Relaxed structures from a DFT study of W vacancy in Al5W (P6322)

They can include metastable forms and reference structures, such as a clean host or a free molecule. Learned potentials proposed many of the starting structures, and made any amorphous part.

A periodic cell (Al180W35), relaxed in r2SCAN:
215
Lattice="7.3038 -12.6506 0 -7.3038 -12.6506 0 0 0 -17.6674" pbc="T T T"
Al -1.641 -16.87 -17.663
Al 3.229 -16.867 -17.664
Al -4.049 -15.447 -17.664
Al 3.257 -14.07 -17.663
Al -1.617 -11.228 -17.663
Al 0.82 -9.854 -17.664
Al -1.644 -8.432 -17.666
Al 0.822 -7.01 -17.664
Al -1.614 -5.641 -17.665
Al 3.255 -5.641 -17.666
Al 0.791 -4.216 -17.665
Al -1.612 -2.794 -17.666
W 0 -22.49 -15.459
Al 0 -19.677 -15.459
W -2.434 -18.275 -15.459
W 2.433 -18.275 -15.459
Al 0 -16.867 -15.459
Al -2.433 -15.461 -15.459
Al 2.432 -15.461 -15.459
W -4.87 -14.054 -15.46
W 0 -14.056 -15.459
W 4.87 -14.054 -15.459
Al -2.434 -12.651 -15.459
Al 2.434 -12.651 -15.459
Al -4.868 -11.245 -15.459
Al 0 -11.247 -15.459
Al 4.868 -11.246 -15.459
W -2.437 -9.839 -15.459
W 2.437 -9.839 -15.459
Al -4.869 -8.433 -15.459
Al 0 -8.433 -15.459
Al 4.868 -8.433 -15.459
Al -2.437 -7.029 -15.459
Al 2.436 -7.029 -15.459
W 0 -5.622 -15.459
Al -2.434 -4.217 -15.459
Al 2.434 -4.217 -15.459
Al 0 -2.809 -15.459
Al 0 -0.001 -15.459
Al -0.792 -21.083 -13.251
Al 1.613 -19.665 -13.252
Al -3.229 -16.867 -13.255
Al 1.641 -16.87 -13.255
Al -0.821 -15.442 -13.25
Al 4.049 -15.447 -13.255
Al -3.258 -14.07 -13.255
Al 1.61 -14.074 -13.25
Al -0.79 -12.653 -13.25
Al -5.665 -12.649 -13.253
Al 1.616 -11.228 -13.255
Al 6.481 -11.228 -13.251
Al -5.69 -9.857 -13.251
Al -0.821 -9.854 -13.255
Al 4.051 -9.854 -13.252
Al 1.643 -8.432 -13.253
Al -0.823 -7.011 -13.254
Al -3.256 -5.641 -13.253
Al 1.613 -5.641 -13.254
Al -0.791 -4.216 -13.254
Al 1.612 -2.794 -13.253
Al -3.254 -19.658 -13.249
Al -0.822 -18.284 -13.249
Al 6.478 -14.072 -13.249
Al 4.072 -12.654 -13.249
Al -3.251 -11.231 -13.249
Al -3.225 -8.438 -13.249
Al 2.436 -18.28 -11.051
W -2.451 -15.466 -11.061
W 2.445 -15.473 -11.061
Al -4.877 -14.054 -11.051
W 0.004 -11.229 -11.061
Al 2.44 -9.834 -11.051
Al 0 -22.49 -11.044
Al -2.432 -21.078 -11.043
W 0.001 -19.675 -11.044
Al -2.43 -18.264 -11.04
Al 0.006 -16.858 -11.047
Al 0 -14.056 -11.007
Al 4.858 -14.056 -11.04
Al -2.43 -12.661 -11.047
Al 7.297 -12.651 -11.043
Al 2.423 -12.649 -11.047
W -4.867 -11.248 -11.045
W 4.865 -11.246 -11.045
Al -2.429 -9.849 -11.04
Al -4.865 -8.439 -11.043
Al -0.001 -8.431 -11.049
W -2.435 -7.03 -11.04
W 2.436 -7.027 -11.04
Al 0 -5.622 -11.042
Al -2.432 -4.218 -11.049
Al 2.432 -4.219 -11.05
W -0.003 -2.81 -11.041
Al 3.227 -16.879 -8.851
Al -4.058 -15.44 -8.851
Al 0.83 -9.85 -8.85
Al 0.811 -23.88 -8.839
Al -1.61 -22.498 -8.839
Al 0.798 -21.092 -8.839
Al -1.607 -19.648 -8.835
Al -4.038 -18.279 -8.833
Al 0.834 -18.305 -8.845
Al -1.621 -16.818 -8.821
Al 0.828 -15.406 -8.82
Al 5.676 -15.441 -8.833
Al -1.583 -14.099 -8.82
Al 3.202 -14.078 -8.821
Al -4.097 -12.654 -8.845
Al 0.754 -12.665 -8.82
Al 5.646 -12.652 -8.835
Al -1.582 -11.272 -8.821
Al 3.262 -11.209 -8.846
Al -4.039 -9.869 -8.835
Al -1.639 -8.448 -8.833
Al 3.236 -8.426 -8.833
Al -4.047 -7.023 -8.833
Al 0.826 -7.011 -8.832
Al -1.615 -5.644 -8.832
Al 0.789 -4.213 -8.832
Al 0.81 -1.418 -8.834
W 0 -22.49 -6.625
Al 0 -19.683 -6.625
W -2.427 -18.272 -6.621
W 2.427 -18.272 -6.629
Al 0 -16.909 -6.625
Al -2.473 -15.484 -6.625
Al 2.473 -15.484 -6.625
W -4.865 -14.05 -6.63
W 4.864 -14.05 -6.621
Al -2.471 -12.63 -6.625
Al 2.471 -12.63 -6.626
Al -4.874 -11.242 -6.625
Al 0 -11.201 -6.625
Al 4.873 -11.243 -6.625
W -2.438 -9.847 -6.622
W 2.438 -9.847 -6.629
Al -4.871 -8.434 -6.625
Al 0 -8.432 -6.625
Al 4.87 -8.434 -6.625
Al -2.437 -7.029 -6.625
Al 2.437 -7.029 -6.625
W 0 -5.623 -6.625
Al -2.433 -4.218 -6.625
Al 2.433 -4.218 -6.625
Al 0 -2.809 -6.625
Al 0 0.001 -6.625
Al -0.812 -23.88 -4.412
Al 1.61 -22.498 -4.412
Al -0.798 -21.092 -4.412
Al 1.607 -19.648 -4.416
Al -0.834 -18.305 -4.405
Al 4.038 -18.28 -4.418
Al -3.227 -16.879 -4.4
Al 1.62 -16.818 -4.43
Al -5.677 -15.441 -4.418
Al -0.828 -15.405 -4.431
Al 4.058 -15.44 -4.4
Al -3.202 -14.079 -4.43
Al 1.582 -14.098 -4.431
Al -5.646 -12.652 -4.416
Al -0.755 -12.665 -4.43
Al 4.096 -12.654 -4.405
Al 1.582 -11.272 -4.429
Al -3.263 -11.209 -4.405
Al -0.831 -9.85 -4.4
Al 4.039 -9.869 -4.416
Al -3.236 -8.426 -4.418
Al 1.639 -8.448 -4.418
Al -0.826 -7.011 -4.419
Al 4.046 -7.024 -4.417
Al 1.615 -5.644 -4.419
Al -0.79 -4.213 -4.419
Al -0.81 -1.418 -4.418
Al 0 -22.49 -2.207
Al 2.432 -21.078 -2.208
W -0.002 -19.675 -2.206
Al -2.436 -18.281 -2.2
Al 2.429 -18.264 -2.211
Al -0.007 -16.858 -2.204
W -2.446 -15.473 -2.19
W 2.45 -15.466 -2.19
Al -4.859 -14.056 -2.211
Al 0 -14.056 -2.244
Al 4.876 -14.054 -2.2
Al -7.297 -12.651 -2.208
Al 2.43 -12.661 -2.204
Al -2.423 -12.649 -2.204
W -4.866 -11.246 -2.206
W -0.005 -11.229 -2.189
W 4.867 -11.248 -2.206
Al -2.441 -9.834 -2.2
Al 2.429 -9.849 -2.211
Al 0 -8.431 -2.201
Al 4.865 -8.439 -2.208
W -2.437 -7.027 -2.21
W 2.434 -7.03 -2.21
Al 0 -5.622 -2.209
Al -2.433 -4.219 -2.201
Al 2.432 -4.218 -2.201
W 0.002 -2.81 -2.21
Al 0.791 -21.083 0
Al -1.614 -19.665 0.002
Al 3.253 -19.658 -0.002
Al 0.821 -18.284 -0.002
Al 0.82 -15.442 -0.001
Al -6.479 -14.072 -0.002
Al -1.611 -14.074 -0.001
Al -4.072 -12.654 -0.002
Al 0.79 -12.653 -0.001
Al 5.664 -12.649 0.002
Al -6.481 -11.228 0
Al 3.25 -11.231 -0.002
Al -4.051 -9.854 0.002
Al 5.69 -9.857 0
Al 3.225 -8.438 -0.002
